Relaxed point defects in Pt (Fm-3m)

Each is one defect in a periodic cell, named by the atoms that it adds and removes. Nearby atoms may have rearranged, and its site needn't be the most stable one. Unless it was free, the lattice is the bulk crystal's, which may come from another functional.

One Pt vacancy (Pt47), relaxed in r2SCAN+rVV10:
47
Lattice="-3.9248 7.8497 3.9248 7.8497 -3.9248 3.9248 1.9624 7.8497 -5.8873" pbc="T T T"
Pt 1.966 5.942 -3.98
Pt 5.876 3.938 -1.98
Pt 0.018 5.915 -1.987
Pt 3.906 5.911 -1.986
Pt 1.978 7.868 -1.958
Pt 0.018 9.791 -1.974
Pt 1.959 11.767 -1.952
Pt -0.052 13.777 -1.954
Pt 1.942 3.905 -1.943
Pt 7.911 3.934 -0.066
Pt 1.9 1.904 0.003
Pt 5.913 1.982 -0.024
Pt -0.014 3.942 0.006
Pt 3.925 3.933 -0.008
Pt 1.96 5.895 0.002
Pt 5.912 5.878 -0.032
Pt 0.001 7.848 0.007
Pt 3.947 7.867 0.02
Pt 1.974 9.829 0.029
Pt -0.033 11.775 -0.005
Pt 5.889 9.854 0.05
Pt 3.974 11.77 0.052
Pt 1.913 0.005 1.911
Pt -0.002 1.92 1.912
Pt 3.914 1.946 1.933
Pt 1.94 3.908 1.943
Pt 3.925 -1.962 1.962
Pt 5.92 0 1.968
Pt -1.962 3.925 1.962
Pt 5.887 3.926 1.956
Pt -0.024 5.897 1.995
Pt 3.928 5.88 1.961
Pt -2.024 7.84 2.028
Pt 1.962 7.842 1.971
Pt 5.901 7.833 1.956
Pt -0.026 9.792 1.986
Pt 3.987 9.871 1.959
Pt 5.939 -2.002 3.916
Pt 3.929 0.008 3.914
Pt 1.962 1.962 3.925
Pt 5.87 1.983 3.937
Pt 3.909 3.907 3.92
Pt 1.981 5.864 3.948
Pt 5.869 5.86 3.95
Pt 0.011 7.836 3.943
Pt 3.946 7.87 3.906
Pt 3.921 5.832 5.942
